Relaxed point defects in MnTi2O6 (Pnnm)

Each is one defect in a periodic cell, named by the atoms that it adds and removes. Nearby atoms may have rearranged, and its site needn't be the most stable one. Unless it was free, the lattice is the bulk crystal's, which may come from another functional.

One O vacancy (Mn12O71Ti24, net moment 2 μB), relaxed in r2SCAN:
107
Lattice="0 0 -8.7731 0 -9.0648 -8.7731 -13.6042 0 -17.5461" pbc="T T T"
O -12.25 -7.743 -29.232
Ti -11.38 -6.795 -27.78
O -12.757 -5.409 -27.785
O -9.858 -8.167 -27.729
O -12.252 -7.748 -26.319
O -10.503 -5.917 -26.319
O -12.299 -3.225 -26.319
O -9.858 -8.167 -24.909
Ti -11.38 -6.795 -24.858
O -12.757 -5.409 -24.854
O -9.959 -3.667 -24.85
O -12.762 -0.884 -24.859
Ti -11.485 -2.359 -24.795
Ti -4.59 -9.063 -23.399
Ti -8.967 -8.997 -23.403
O -12.25 -7.743 -23.407
O -7.646 -7.64 -23.356
O -10.48 -5.94 -23.39
Ti -9.032 -4.534 -23.399
O -12.284 -3.206 -23.359
O -10.487 -1.397 -23.433
O -9.927 -8.211 -21.933
O -5.462 -8.129 -21.933
Ti -11.377 -6.81 -21.933
Mn -6.762 -6.751 -21.933
O -12.767 -5.422 -21.933
O -8.141 -5.442 -21.933
O -9.931 -3.656 -21.933
Ti -11.281 -2.179 -21.933
O -12.739 -0.854 -21.933
O -5.869 -5.848 -20.604
Ti -4.59 -9.063 -20.466
Ti -8.967 -8.997 -20.463
O -7.646 -7.64 -20.51
O -10.48 -5.94 -20.476
Ti -9.032 -4.534 -20.467
O -12.284 -3.206 -20.507
O -7.663 -3.124 -20.463
O -10.487 -1.397 -20.432
Mn -6.765 -6.748 -19.067
Ti -11.485 -2.359 -19.07
O -5.501 -8.163 -18.988
O -8.176 -5.475 -18.991
O -9.959 -3.667 -19.015
O -5.475 -3.601 -19.002
Mn -6.801 -2.267 -19.003
O -12.762 -0.884 -19.007
O -8.114 -0.887 -18.973
O -3.136 -7.667 -17.546
O -5.99 -5.968 -17.546
Ti -4.6 -4.571 -17.546
Ti -9.059 -4.524 -17.546
O -7.678 -3.118 -17.546
O -10.545 -1.462 -17.546
O -5.936 -1.421 -17.546
Ti -9.265 -0.252 -17.546
O -5.501 -8.163 -16.104
O -0.856 -8.203 -16.086
Ti -2.242 -6.813 -16.083
O -8.176 -5.475 -16.101
O -3.68 -5.393 -16.092
O -5.475 -3.601 -16.091
Mn -6.801 -2.267 -16.089
O -8.114 -0.887 -16.119
Mn -6.765 -6.748 -16.025
O -3.142 -7.652 -14.619
O -1.333 -5.884 -14.634
Ti -4.568 -4.507 -14.613
O -7.663 -3.124 -14.629
O -3.108 -3.102 -14.626
O -5.962 -1.392 -14.627
O -5.869 -5.848 -14.488
O -0.849 -8.194 -13.16
Ti -2.258 -6.771 -13.16
O -3.592 -5.334 -13.16
O -0.874 -3.692 -13.16
O -5.424 -3.525 -13.16
Mn -6.803 -2.26 -13.16
Ti -2.229 -2.24 -13.16
O -8.149 -0.925 -13.16
O -3.686 -0.861 -13.16
O -3.142 -7.652 -11.7
O -1.333 -5.884 -11.685
Mn -0.023 -4.554 -11.707
Ti -4.568 -4.507 -11.706
O -3.108 -3.102 -11.693
O -5.962 -1.392 -11.692
O -1.325 -1.328 -11.701
O -0.856 -8.203 -10.233
Ti -2.242 -6.813 -10.236
O -3.68 -5.393 -10.228
O -0.86 -3.682 -10.238
Ti -2.238 -2.268 -10.231
O -3.672 -0.859 -10.243
O -1.346 -5.881 -8.773
Mn -0.029 -4.56 -8.773
O -3.128 -3.125 -8.773
O -1.334 -1.334 -8.773
Ti -4.578 -0.011 -8.773
Mn -0.006 -0.01 -8.773
O -0.86 -3.682 -7.308
Ti -2.238 -2.268 -7.315
O -3.672 -0.859 -7.303
Mn -0.023 -4.554 -5.839
O -1.325 -1.328 -5.845
Mn -0.004 0.001 -5.844
Mn -0.004 0.001 -2.93
